Relaxed structures from a DFT study of these cases:
- MoO2Cl2 adsorbed on a full inhibitor layer of phenol (bound by phenol → C6H5O* + ½ H2; 2.6 per nm²) on bare Mo(110)
- the reaction MoO2Cl2 → MoOCl2* + O* at a full inhibitor layer of phenol (bound by phenol → C6H5O* + ½ H2; 2.6 per nm²) on bare Mo(110)
- the reaction MoO2Cl2 → MoO2Cl* + Cl* at a full inhibitor layer of phenol (bound by phenol → C6H5O* + ½ H2; 2.6 per nm²) on bare Mo(110)
- the reaction [C6H5O]* + MoO2Cl2 → Cl* + [C6H5O]MoO2Cl* at a full inhibitor layer of phenol (bound by phenol → C6H5O* + ½ H2; 2.6 per nm²) on bare Mo(110)
- MoO2Cl2 adsorbed on a full inhibitor layer of phenol (bound by phenol → C6H5O* + ½ H2; 2.6 per nm²), less one molecule per cell, on bare Mo(110)

They can include metastable forms and reference structures, such as a clean host or a free molecule. Learned potentials proposed many of the starting structures, and made any amorphous part.

A slab (C24Cl2H20Mo89O6), relaxed in r2SCAN+rVV10 with the first 44 atoms held:
141
Lattice="12.9631 0 0 -6.1003 11.8623 0 0 0 27.5" pbc="T T F"
Mo 6.482 0 6
Mo 9.15 0.539 6
Mo 11.819 1.078 6
Mo 1.525 1.618 6
Mo 4.194 2.157 6
Mo 6.863 2.696 6
Mo 9.532 3.235 6
Mo -0.762 3.774 6
Mo 1.906 4.314 6
Mo 4.575 4.853 6
Mo 7.244 5.392 6
Mo -3.05 5.931 6
Mo -0.381 6.47 6
Mo 2.288 7.01 6
Mo 4.957 7.549 6
Mo 7.625 8.088 6
Mo -2.669 8.627 6
Mo 0 9.166 6
Mo 2.669 9.706 6
Mo 5.338 10.245 6
Mo -4.957 10.784 6
Mo -2.288 11.323 6
Mo 0 0 8.223
Mo 2.669 0.539 8.223
Mo 5.338 1.078 8.223
Mo 8.007 1.618 8.223
Mo 10.676 2.157 8.223
Mo 0.381 2.696 8.223
Mo 3.05 3.235 8.223
Mo 5.719 3.774 8.223
Mo 8.388 4.314 8.223
Mo -1.906 4.853 8.223
Mo 0.763 5.392 8.223
Mo 3.431 5.931 8.223
Mo 6.1 6.47 8.223
Mo 8.769 7.01 8.223
Mo -1.525 7.549 8.223
Mo 1.144 8.088 8.223
Mo 3.813 8.627 8.223
Mo 6.482 9.166 8.223
Mo -3.813 9.706 8.223
Mo -1.144 10.245 8.223
Mo 1.525 10.784 8.223
Mo 4.194 11.323 8.223
Mo 6.527 0.018 10.421
Mo 9.17 0.552 10.448
Mo 11.829 1.053 10.43
Mo 1.504 1.625 10.441
Mo 1.88 4.32 10.427
Mo 4.553 4.831 10.448
Mo 7.209 5.412 10.434
Mo 2.266 7.022 10.448
Mo 7.623 8.097 10.427
Mo 2.677 9.679 10.438
Mo 5.347 10.242 10.432
Mo -2.272 11.369 10.432
Mo 4.198 2.166 10.45
Mo 6.873 2.699 10.467
Mo 9.547 3.204 10.475
Mo -0.763 3.764 10.469
Mo -3.051 5.946 10.452
Mo -0.41 6.475 10.524
Mo 4.947 7.544 10.476
Mo -2.665 8.627 10.481
Mo 0.002 9.136 10.47
Mo -4.929 10.763 10.451
Mo 6.092 6.475 12.54
Mo -1.106 10.295 12.511
Mo 0.042 0.028 12.622
Mo 5.361 1.164 12.638
Mo 10.622 2.167 12.622
Mo 0.306 2.641 12.609
Mo 2.965 3.202 12.589
Mo 8.236 4.357 12.555
Mo 8.798 7.006 12.648
Mo -3.774 9.663 12.558
Mo 1.514 10.835 12.551
Mo 4.22 11.299 12.611
Mo 2.718 0.499 12.684
Mo -1.955 4.843 12.689
Mo 0.84 5.34 12.688
Mo 3.42 6.004 12.652
Mo 1.092 8.094 12.715
Mo 3.791 8.666 12.655
Mo 6.516 9.146 12.677
Mo 8.004 1.54 12.797
Mo 5.6 3.838 12.758
Mo -1.484 7.454 12.808
H -1.646 9.655 14.229
O 9.469 2.343 14.431
O -0.262 7.972 14.432
C 0.506 10.539 14.52
O -0.238 1 14.572
C 1.433 3.746 14.642
C 9.433 3.701 14.582
C 3.862 4.308 14.695
C 8.137 4.32 14.721
C 8.083 5.774 14.714
C 6.061 11.663 14.715
O -3.026 11.795 14.657
C -1.683 11.752 14.676
C 1.238 11.805 14.694
C 6.57 1.157 14.794
C 2.824 3.316 14.775
O 5.167 3.989 14.754
C 3.519 5.711 14.817
C 2.129 6.085 14.81
C 5.051 9 14.763
C 4.126 10.119 14.772
C -0.983 10.463 14.775
C 6.975 10.531 14.751
C 4.64 11.472 14.81
C 5.142 1.092 14.865
C 10.636 4.432 14.861
C 1.075 5.128 14.867
C -2.406 5.867 14.86
C 9.272 6.553 14.863
C 6.462 9.209 14.918
H 0.71 3.003 14.99
H 1.099 9.725 14.957
H 7.143 6.198 15.069
H 4.668 8.056 15.132
H -4.972 10.749 15.067
H 2.986 2.355 15.24
H 7.34 3.791 15.221
H 1.901 7.078 15.165
H 3.166 9.941 15.241
H 10.163 0.409 15.259
H 4.647 1.947 15.282
H 7.019 1.996 15.308
H -1.493 3.91 15.314
H -1.592 6.394 15.336
H 2.127 11.75 15.31
H 0.161 5.394 15.38
H 4.227 6.309 15.38
H -3.744 7.495 15.393
H 7.068 8.461 15.411
Mo -0.6 8.932 16.228
O -2.022 8.199 16.707
Cl 1.387 8.135 17.195
Cl -0.471 10.733 17.704

A slab (C24Cl2H20Mo89O6, net moment 0.8 μB), relaxed in r2SCAN+rVV10 with the first 44 atoms held:
141
Lattice="12.9631 0 0 -6.1003 11.8623 0 0 0 27.5" pbc="T T F"
Mo 6.482 0 6
Mo 9.15 0.539 6
Mo 11.819 1.078 6
Mo 1.525 1.618 6
Mo 4.194 2.157 6
Mo 6.863 2.696 6
Mo 9.532 3.235 6
Mo -0.762 3.774 6
Mo 1.906 4.314 6
Mo 4.575 4.853 6
Mo 7.244 5.392 6
Mo -3.05 5.931 6
Mo -0.381 6.47 6
Mo 2.288 7.01 6
Mo 4.957 7.549 6
Mo 7.625 8.088 6
Mo -2.669 8.627 6
Mo 0 9.166 6
Mo 2.669 9.706 6
Mo 5.338 10.245 6
Mo -4.957 10.784 6
Mo -2.288 11.323 6
Mo 0 0 8.223
Mo 2.669 0.539 8.223
Mo 5.338 1.078 8.223
Mo 8.007 1.618 8.223
Mo 10.676 2.157 8.223
Mo 0.381 2.696 8.223
Mo 3.05 3.235 8.223
Mo 5.719 3.774 8.223
Mo 8.388 4.314 8.223
Mo -1.906 4.853 8.223
Mo 0.763 5.392 8.223
Mo 3.431 5.931 8.223
Mo 6.1 6.47 8.223
Mo 8.769 7.01 8.223
Mo -1.525 7.549 8.223
Mo 1.144 8.088 8.223
Mo 3.813 8.627 8.223
Mo 6.482 9.166 8.223
Mo -3.813 9.706 8.223
Mo -1.144 10.245 8.223
Mo 1.525 10.784 8.223
Mo 4.194 11.323 8.223
Mo 6.526 0.016 10.424
Mo 9.17 0.552 10.449
Mo 11.828 1.053 10.43
Mo 1.505 1.625 10.441
Mo 4.198 2.166 10.45
Mo 1.881 4.32 10.427
Mo 4.554 4.83 10.447
Mo 7.21 5.412 10.434
Mo 2.268 7.021 10.446
Mo 7.623 8.097 10.426
Mo 2.677 9.678 10.439
Mo 5.346 10.242 10.433
Mo -4.93 10.764 10.449
Mo -2.272 11.368 10.433
Mo 6.874 2.698 10.466
Mo 9.547 3.205 10.476
Mo -0.762 3.763 10.468
Mo -3.051 5.948 10.452
Mo -0.408 6.476 10.523
Mo 4.949 7.544 10.475
Mo -2.663 8.627 10.479
Mo 0.003 9.134 10.469
Mo 6.092 6.476 12.539
Mo -1.107 10.292 12.517
Mo 0.043 0.027 12.622
Mo 5.361 1.168 12.636
Mo 10.623 2.166 12.62
Mo 0.308 2.64 12.608
Mo 2.968 3.203 12.589
Mo 8.238 4.361 12.557
Mo 8.799 7.007 12.647
Mo -3.774 9.663 12.554
Mo 1.512 10.832 12.552
Mo 4.219 11.3 12.612
Mo 2.717 0.498 12.686
Mo -1.947 4.848 12.689
Mo 0.842 5.337 12.683
Mo 3.425 6.003 12.65
Mo 1.098 8.086 12.72
Mo 3.792 8.666 12.654
Mo 6.516 9.147 12.678
Mo 8.006 1.54 12.794
Mo 5.605 3.839 12.755
Mo -1.489 7.456 12.81
H -1.663 9.666 14.247
O 9.469 2.344 14.428
O -0.239 7.958 14.412
C 0.488 10.543 14.518
O -0.242 1.004 14.569
C 1.442 3.743 14.639
C 9.44 3.702 14.581
C 3.871 4.31 14.694
C 8.148 4.327 14.724
C 8.103 5.781 14.72
C 6.058 11.666 14.714
O -3.033 11.821 14.665
C -1.691 11.769 14.679
C 1.231 11.804 14.692
C 6.57 1.16 14.793
C 2.833 3.316 14.774
O 5.175 3.994 14.752
C 3.524 5.712 14.814
C 2.134 6.083 14.807
C 5.049 9.003 14.765
C 4.124 10.122 14.774
C -1 10.478 14.774
C 6.972 10.536 14.751
C 4.637 11.474 14.812
C 5.143 1.106 14.861
C 10.648 4.426 14.858
C 1.081 5.124 14.863
C -2.385 5.861 14.86
C 9.296 6.553 14.865
C 6.46 9.212 14.918
H 1.074 9.722 14.948
H 0.722 2.997 14.987
H 7.167 6.21 15.079
H 4.666 8.06 15.134
H -4.975 10.754 15.067
H 2.996 2.354 15.237
H 7.349 3.8 15.224
H 1.902 7.076 15.164
H 3.163 9.942 15.241
H 10.16 0.41 15.262
H 4.655 1.964 15.277
H 7.026 1.998 15.304
H -1.484 3.897 15.31
H -1.568 6.383 15.334
H 2.119 11.742 15.309
H 0.166 5.39 15.374
H 4.231 6.312 15.376
H -3.715 7.495 15.397
H 7.067 8.466 15.413
Mo -0.611 8.949 16.253
O -1.974 8.136 16.777
Cl 1.427 8.205 17.159
Cl -0.502 10.76 17.714

A slab (C24Cl2H20Mo89O6), relaxed in r2SCAN+rVV10 with the first 44 atoms held:
141
Lattice="12.9631 0 0 -6.1003 11.8623 0 0 0 27.5" pbc="T T F"
Mo 6.482 0 6
Mo 9.15 0.539 6
Mo 11.819 1.078 6
Mo 1.525 1.618 6
Mo 4.194 2.157 6
Mo 6.863 2.696 6
Mo 9.532 3.235 6
Mo -0.762 3.774 6
Mo 1.906 4.314 6
Mo 4.575 4.853 6
Mo 7.244 5.392 6
Mo -3.05 5.931 6
Mo -0.381 6.47 6
Mo 2.288 7.01 6
Mo 4.957 7.549 6
Mo 7.625 8.088 6
Mo -2.669 8.627 6
Mo 0 9.166 6
Mo 2.669 9.706 6
Mo 5.338 10.245 6
Mo -4.957 10.784 6
Mo -2.288 11.323 6
Mo 0 0 8.223
Mo 2.669 0.539 8.223
Mo 5.338 1.078 8.223
Mo 8.007 1.618 8.223
Mo 10.676 2.157 8.223
Mo 0.381 2.696 8.223
Mo 3.05 3.235 8.223
Mo 5.719 3.774 8.223
Mo 8.388 4.314 8.223
Mo -1.906 4.853 8.223
Mo 0.763 5.392 8.223
Mo 3.431 5.931 8.223
Mo 6.1 6.47 8.223
Mo 8.769 7.01 8.223
Mo -1.525 7.549 8.223
Mo 1.144 8.088 8.223
Mo 3.813 8.627 8.223
Mo 6.482 9.166 8.223
Mo -3.813 9.706 8.223
Mo -1.144 10.245 8.223
Mo 1.525 10.784 8.223
Mo 4.194 11.323 8.223
Mo 11.826 1.09 10.449
Mo 6.871 2.685 10.442
Mo 9.539 3.241 10.437
Mo 1.863 4.311 10.434
Mo 7.201 5.418 10.428
Mo 9.898 5.946 10.419
Mo 7.615 8.091 10.412
Mo 0.025 9.16 10.449
Mo 5.335 10.241 10.443
Mo -4.915 10.755 10.431
Mo 0.414 11.858 10.447
Mo 9.159 0.562 10.493
Mo 1.517 1.614 10.45
Mo 4.191 2.148 10.453
Mo -0.78 3.747 10.471
Mo 4.542 4.821 10.457
Mo -0.412 6.475 10.453
Mo 2.283 7.022 10.469
Mo 4.946 7.547 10.476
Mo -2.653 8.628 10.47
Mo 2.7 9.713 10.497
Mo -2.26 11.341 10.452
Mo 8.242 4.367 12.531
Mo -5.963 11.831 12.525
Mo 5.424 1.1 12.621
Mo 3.018 3.131 12.619
Mo -1.999 4.89 12.65
Mo 0.787 5.35 12.625
Mo 3.386 5.897 12.61
Mo 6.075 6.513 12.555
Mo 8.737 7.03 12.632
Mo -1.489 7.487 12.615
Mo 1.123 8.056 12.597
Mo -3.802 9.659 12.56
Mo 2.754 0.47 12.717
Mo 8.068 1.661 12.687
Mo 10.689 2.152 12.689
Mo 5.673 3.802 12.706
Mo 3.813 8.704 12.689
Mo 6.466 9.188 12.663
Mo -1.146 10.167 12.66
Mo 1.477 10.848 12.701
Mo 4.255 11.327 12.7
Mo 0.362 2.776 12.78
O -0.947 1.954 14.408
O 9.369 2.511 14.383
H 3.9 6.436 14.461
C 12.04 0.602 14.587
C 9.38 3.872 14.559
C 3.936 4.263 14.604
O 3.132 0.278 14.719
C 6.843 0.582 14.668
O 5.283 4.177 14.691
C 8.095 4.482 14.734
C 1.799 5.577 14.68
Cl 2.471 8.401 14.721
C 7.296 10.387 14.701
C -5.735 11.84 14.697
C -1.664 11.841 14.693
C 5.456 0.989 14.801
C 1.753 3.092 14.777
C 3.176 3.081 14.815
C 1.034 4.337 14.753
C -2.37 4.607 14.805
C 8.03 5.926 14.802
C -2.451 6.057 14.772
C 3.288 5.565 14.918
C 9.21 6.711 14.87
C 6.117 9.62 14.927
C -1.309 10.45 14.867
C 1.108 11.067 14.92
C 4.747 11.728 14.902
H 7.562 1.323 15.025
H -4.712 9.971 15.026
C 0.062 10.111 14.983
C 4.86 10.316 15.006
H 1.175 0.51 15.165
H 7.307 3.894 15.184
H 1.296 6.395 15.174
H 7.099 6.353 15.173
H -1.607 6.598 15.204
H 9.997 0.396 15.314
H 5.277 1.949 15.257
H 3.628 2.228 15.275
H 1.276 2.251 15.257
H -1.556 4.077 15.277
H 0.128 4.384 15.34
H -3.81 7.685 15.342
H -2.058 9.802 15.31
H 6.182 8.645 15.397
H 0.286 9.123 15.352
H 2.048 10.846 15.406
H 4.055 9.796 15.496
O 5.352 6.91 16.691
Mo 3.965 5.941 16.903
O 2.735 6.797 17.681
Cl 4.379 3.966 17.968

A slab (C24Cl2H20Mo89O6), relaxed in r2SCAN+rVV10 with the first 44 atoms held:
141
Lattice="12.9631 0 0 -6.1003 11.8623 0 0 0 27.5" pbc="T T F"
Mo 6.482 0 6
Mo 9.15 0.539 6
Mo 11.819 1.078 6
Mo 1.525 1.618 6
Mo 4.194 2.157 6
Mo 6.863 2.696 6
Mo 9.532 3.235 6
Mo -0.762 3.774 6
Mo 1.906 4.314 6
Mo 4.575 4.853 6
Mo 7.244 5.392 6
Mo -3.05 5.931 6
Mo -0.381 6.47 6
Mo 2.288 7.01 6
Mo 4.957 7.549 6
Mo 7.625 8.088 6
Mo -2.669 8.627 6
Mo 0 9.166 6
Mo 2.669 9.706 6
Mo 5.338 10.245 6
Mo -4.957 10.784 6
Mo -2.288 11.323 6
Mo 0 0 8.223
Mo 2.669 0.539 8.223
Mo 5.338 1.078 8.223
Mo 8.007 1.618 8.223
Mo 10.676 2.157 8.223
Mo 0.381 2.696 8.223
Mo 3.05 3.235 8.223
Mo 5.719 3.774 8.223
Mo 8.388 4.314 8.223
Mo -1.906 4.853 8.223
Mo 0.763 5.392 8.223
Mo 3.431 5.931 8.223
Mo 6.1 6.47 8.223
Mo 8.769 7.01 8.223
Mo -1.525 7.549 8.223
Mo 1.144 8.088 8.223
Mo 3.813 8.627 8.223
Mo 6.482 9.166 8.223
Mo -3.813 9.706 8.223
Mo -1.144 10.245 8.223
Mo 1.525 10.784 8.223
Mo 4.194 11.323 8.223
Mo 4.189 2.15 10.444
Mo 6.88 2.689 10.442
Mo 9.524 3.259 10.433
Mo 1.868 4.315 10.438
Mo 4.55 4.819 10.449
Mo 7.218 5.414 10.446
Mo 9.903 5.931 10.435
Mo -0.393 6.483 10.439
Mo 7.626 8.081 10.426
Mo 0.016 9.156 10.449
Mo 5.337 10.238 10.445
Mo -4.922 10.762 10.428
Mo -2.264 11.342 10.446
Mo 0.411 11.852 10.439
Mo 9.15 0.548 10.475
Mo 11.799 1.106 10.47
Mo 1.514 1.618 10.455
Mo -0.772 3.77 10.463
Mo 2.289 7.026 10.463
Mo 4.954 7.546 10.477
Mo -2.661 8.627 10.477
Mo 2.7 9.708 10.499
Mo -3.816 9.699 12.541
Mo -5.959 11.822 12.543
Mo 5.41 1.108 12.595
Mo 8.066 1.671 12.619
Mo 10.724 2.137 12.615
Mo 3.027 3.134 12.616
Mo 8.347 4.282 12.627
Mo -1.931 4.879 12.616
Mo 0.807 5.356 12.622
Mo 3.396 5.908 12.593
Mo 6.072 6.508 12.553
Mo 1.129 8.069 12.592
Mo 2.761 0.481 12.726
Mo 5.685 3.814 12.673
Mo 8.738 7.031 12.682
Mo -1.514 7.507 12.662
Mo 3.817 8.712 12.706
Mo 6.454 9.181 12.66
Mo -1.151 10.18 12.666
Mo 1.455 10.844 12.698
Mo 4.236 11.337 12.711
Mo 0.373 2.77 12.778
O 11.899 1.975 14.415
H 3.881 6.45 14.447
C 6.872 0.611 14.625
C 11.955 0.617 14.566
O 8.623 3.312 14.579
C 3.963 4.267 14.573
C 0.296 0.009 14.698
C 4.451 0.041 14.68
O 3.141 0.329 14.726
O 5.32 4.208 14.672
C 9.188 4.51 14.722
C 1.807 5.56 14.699
Cl 2.438 8.388 14.727
C 7.236 10.417 14.685
C 5.486 1.039 14.771
C 1.782 3.079 14.77
C 3.208 3.081 14.803
C 1.049 4.316 14.757
C -2.353 4.693 14.813
C 8.282 5.645 14.76
C -1.83 6.042 14.772
C -2.749 7.168 14.771
C 3.3 5.558 14.899
C 8.801 6.964 14.927
C 6.06 9.635 14.903
C -1.306 10.511 14.859
C 1.12 11.097 14.908
C 4.675 11.738 14.907
H 7.593 1.358 14.972
H -4.77 10.01 15.017
C 0.062 10.154 14.973
C 4.794 10.323 14.985
H 7.264 5.442 15.079
H -2.362 8.11 15.141
H 1.089 0.533 15.206
H 5.336 2.006 15.225
H 1.319 2.23 15.249
H -0.856 6.21 15.213
H 1.315 6.375 15.21
H 3.667 2.242 15.278
H -1.781 3.887 15.253
H 0.13 4.337 15.331
H 9.935 0.399 15.35
H 8.194 7.709 15.423
H 6.132 8.668 15.39
H 0.273 9.168 15.356
H -2.058 9.914 15.361
H 2.056 10.867 15.398
H 4.001 9.799 15.491
O 5.582 6.766 16.484
Mo 4.214 5.801 16.809
O 3.098 6.672 17.724
Cl 4.683 3.841 17.88

A slab (C24Cl2H20Mo89O6), relaxed in r2SCAN+rVV10 with the first 44 atoms held:
141
Lattice="12.9631 0 0 -6.1003 11.8623 0 0 0 27.5" pbc="T T F"
Mo 6.482 0 6
Mo 9.15 0.539 6
Mo 11.819 1.078 6
Mo 1.525 1.618 6
Mo 4.194 2.157 6
Mo 6.863 2.696 6
Mo 9.532 3.235 6
Mo -0.762 3.774 6
Mo 1.906 4.314 6
Mo 4.575 4.853 6
Mo 7.244 5.392 6
Mo -3.05 5.931 6
Mo -0.381 6.47 6
Mo 2.288 7.01 6
Mo 4.957 7.549 6
Mo 7.625 8.088 6
Mo -2.669 8.627 6
Mo 0 9.166 6
Mo 2.669 9.706 6
Mo 5.338 10.245 6
Mo -4.957 10.784 6
Mo -2.288 11.323 6
Mo 0 0 8.223
Mo 2.669 0.539 8.223
Mo 5.338 1.078 8.223
Mo 8.007 1.618 8.223
Mo 10.676 2.157 8.223
Mo 0.381 2.696 8.223
Mo 3.05 3.235 8.223
Mo 5.719 3.774 8.223
Mo 8.388 4.314 8.223
Mo -1.906 4.853 8.223
Mo 0.763 5.392 8.223
Mo 3.431 5.931 8.223
Mo 6.1 6.47 8.223
Mo 8.769 7.01 8.223
Mo -1.525 7.549 8.223
Mo 1.144 8.088 8.223
Mo 3.813 8.627 8.223
Mo 6.482 9.166 8.223
Mo -3.813 9.706 8.223
Mo -1.144 10.245 8.223
Mo 1.525 10.784 8.223
Mo 4.194 11.323 8.223
Mo 11.825 1.061 10.432
Mo 1.515 1.633 10.445
Mo 9.542 3.218 10.439
Mo 7.199 5.403 10.438
Mo 9.896 5.926 10.429
Mo 7.612 8.086 10.414
Mo 2.693 9.713 10.429
Mo 5.35 10.238 10.423
Mo -4.925 10.766 10.436
Mo -2.266 11.356 10.441
Mo 0.405 11.859 10.441
Mo 9.152 0.553 10.481
Mo 4.194 2.159 10.453
Mo 6.866 2.692 10.458
Mo -0.753 3.763 10.5
Mo 1.877 4.331 10.45
Mo 4.54 4.826 10.455
Mo -0.419 6.462 10.485
Mo 2.26 7.021 10.474
Mo 4.947 7.539 10.483
Mo -2.682 8.622 10.455
Mo 0.004 9.161 10.455
Mo 6.084 6.467 12.544
Mo -3.789 9.633 12.513
Mo 0.051 0.017 12.569
Mo 5.405 1.103 12.633
Mo 0.371 2.65 12.643
Mo 2.97 3.208 12.624
Mo 8.252 4.33 12.561
Mo 8.774 6.977 12.643
Mo 1.192 8.161 12.573
Mo -1.153 10.197 12.634
Mo 4.178 11.265 12.624
Mo 2.715 0.477 12.69
Mo 8.051 1.619 12.699
Mo 10.674 2.132 12.695
Mo 5.63 3.795 12.739
Mo -2.013 4.76 12.669
Mo 3.412 5.997 12.701
Mo -1.52 7.426 12.652
Mo 3.833 8.677 12.663
Mo 6.541 9.169 12.679
Mo 1.477 10.814 12.679
Mo 0.824 5.388 12.828
O 0.065 7.118 13.819
O 12.272 1.262 14.339
H -1.904 9.54 14.349
O 9.499 2.378 14.451
C 9.463 3.74 14.585
C -1.704 11.747 14.582
C 5.832 11.815 14.576
O 3.068 0.146 14.663
C 6.732 0.702 14.739
O 5.303 3.937 14.745
C 4 4.243 14.728
C 8.15 4.32 14.735
C 8.053 5.768 14.748
C 0.224 10.127 14.715
C 6.902 10.842 14.723
C 5.318 0.957 14.816
C 2.996 3.225 14.83
C 1.602 3.606 14.754
C -2.44 5.94 14.842
C 5.226 9.033 14.814
C 4.157 10.013 14.761
C 4.462 11.436 14.786
C -2.316 4.508 14.869
C 3.635 5.635 14.893
C 9.219 6.58 14.863
C 6.584 9.458 14.931
C -1.246 10.351 14.91
C 1.147 11.219 14.859
C 1.22 4.98 14.986
C 2.253 5.964 14.994
H -5.082 11.186 15.044
H 7.365 1.487 15.149
H 0.896 2.84 15.082
H 7.103 6.176 15.097
H 0.566 9.155 15.059
H 3.23 2.24 15.201
H 7.38 3.738 15.221
H 4.984 8.063 15.227
H 3.219 9.706 15.208
H 9.905 0.284 15.271
H 4.997 1.863 15.302
H -1.462 4.013 15.315
H -1.615 6.514 15.251
H 1.989 6.957 15.333
H -3.821 7.552 15.338
H 4.375 6.265 15.372
H 7.305 8.835 15.445
H 0.293 5.214 15.494
H 2.032 11.078 15.463
O -3.408 9.455 16.564
Mo -1.789 9.752 16.864
Cl -0.45 7.911 17.28
Cl -1.115 11.679 17.912

A slab (C24Cl2H20Mo89O6), relaxed in r2SCAN+rVV10 with the first 44 atoms held:
141
Lattice="12.9631 0 0 -6.1003 11.8623 0 0 0 27.5" pbc="T T F"
Mo 6.482 0 6
Mo 9.15 0.539 6
Mo 11.819 1.078 6
Mo 1.525 1.618 6
Mo 4.194 2.157 6
Mo 6.863 2.696 6
Mo 9.532 3.235 6
Mo -0.762 3.774 6
Mo 1.906 4.314 6
Mo 4.575 4.853 6
Mo 7.244 5.392 6
Mo -3.05 5.931 6
Mo -0.381 6.47 6
Mo 2.288 7.01 6
Mo 4.957 7.549 6
Mo 7.625 8.088 6
Mo -2.669 8.627 6
Mo 0 9.166 6
Mo 2.669 9.706 6
Mo 5.338 10.245 6
Mo -4.957 10.784 6
Mo -2.288 11.323 6
Mo 0 0 8.223
Mo 2.669 0.539 8.223
Mo 5.338 1.078 8.223
Mo 8.007 1.618 8.223
Mo 10.676 2.157 8.223
Mo 0.381 2.696 8.223
Mo 3.05 3.235 8.223
Mo 5.719 3.774 8.223
Mo 8.388 4.314 8.223
Mo -1.906 4.853 8.223
Mo 0.763 5.392 8.223
Mo 3.431 5.931 8.223
Mo 6.1 6.47 8.223
Mo 8.769 7.01 8.223
Mo -1.525 7.549 8.223
Mo 1.144 8.088 8.223
Mo 3.813 8.627 8.223
Mo 6.482 9.166 8.223
Mo -3.813 9.706 8.223
Mo -1.144 10.245 8.223
Mo 1.525 10.784 8.223
Mo 4.194 11.323 8.223
Mo 6.505 0.012 10.444
Mo 11.838 1.055 10.427
Mo 1.512 1.632 10.437
Mo 4.199 2.179 10.433
Mo 1.877 4.342 10.445
Mo 7.206 5.399 10.434
Mo 9.895 5.925 10.43
Mo 7.615 8.086 10.423
Mo 2.697 9.72 10.413
Mo 5.355 10.248 10.436
Mo 9.16 0.549 10.47
Mo 6.871 2.696 10.464
Mo 9.55 3.197 10.466
Mo -0.752 3.776 10.486
Mo 4.544 4.834 10.455
Mo -0.414 6.472 10.489
Mo 2.265 7.025 10.474
Mo 4.95 7.542 10.483
Mo -2.689 8.62 10.465
Mo 0 9.163 10.453
Mo -4.927 10.758 10.466
Mo -2.274 11.351 10.466
Mo 6.097 6.442 12.539
Mo 0.037 0.054 12.622
Mo 2.721 0.554 12.616
Mo 5.423 1.136 12.61
Mo 10.639 2.147 12.634
Mo 0.323 2.681 12.6
Mo 2.973 3.207 12.591
Mo 8.235 4.318 12.573
Mo 1.192 8.187 12.58
Mo 3.853 8.672 12.646
Mo -3.769 9.609 12.591
Mo -1.125 10.207 12.578
Mo 1.517 10.796 12.598
Mo 4.25 11.293 12.635
Mo -2.019 4.778 12.679
Mo 3.433 5.99 12.713
Mo 8.796 6.989 12.658
Mo -1.511 7.427 12.658
Mo 6.554 9.134 12.68
Mo 8.015 1.545 12.797
Mo 5.614 3.779 12.759
Mo 0.85 5.405 12.844
O 0.072 7.159 13.841
O -2.804 10.945 14.063
O 9.545 2.358 14.45
O -0.115 0.929 14.626
C 9.486 3.728 14.559
C 1.516 3.654 14.71
C 3.955 4.15 14.726
C 8.16 4.289 14.729
C 8.045 5.739 14.721
C 6.164 11.607 14.75
C 5.048 0.654 14.759
C 6.485 0.885 14.786
C 2.891 3.186 14.796
O 5.241 3.779 14.765
C -2.452 5.944 14.848
H -0.996 9.041 14.842
C 5.096 8.963 14.772
C 4.201 10.104 14.792
C 0.81 10.288 14.753
C 7.049 10.454 14.762
C -1.614 11.151 14.849
C 4.739 11.443 14.84
C 1.323 11.643 14.811
C -2.306 4.512 14.872
C 3.657 5.562 14.897
C 9.199 6.573 14.868
C 6.512 9.143 14.923
H 0.772 2.919 15.024
C 1.211 5.032 14.992
C 2.292 5.966 14.992
C -0.638 10.066 14.971
H 7.085 6.125 15.068
H 4.694 8.021 15.127
H -4.895 10.647 15.076
H 1.427 9.534 15.235
H 3.234 9.949 15.247
H 10.277 0.39 15.29
H 4.496 1.427 15.268
H 6.786 1.791 15.301
H 3.049 2.225 15.261
H 7.412 3.712 15.256
H -1.457 4.031 15.341
H -1.64 6.528 15.272
H 2.083 6.971 15.336
H 2.247 11.815 15.347
H 4.43 6.142 15.39
H -3.848 7.519 15.393
H 7.108 8.377 15.398
H 0.289 5.302 15.491
Mo -1.715 10.481 16.843
O -2.512 9.007 16.897
Cl 2.872 0.314 17.269
Cl 0.219 10.741 18.049
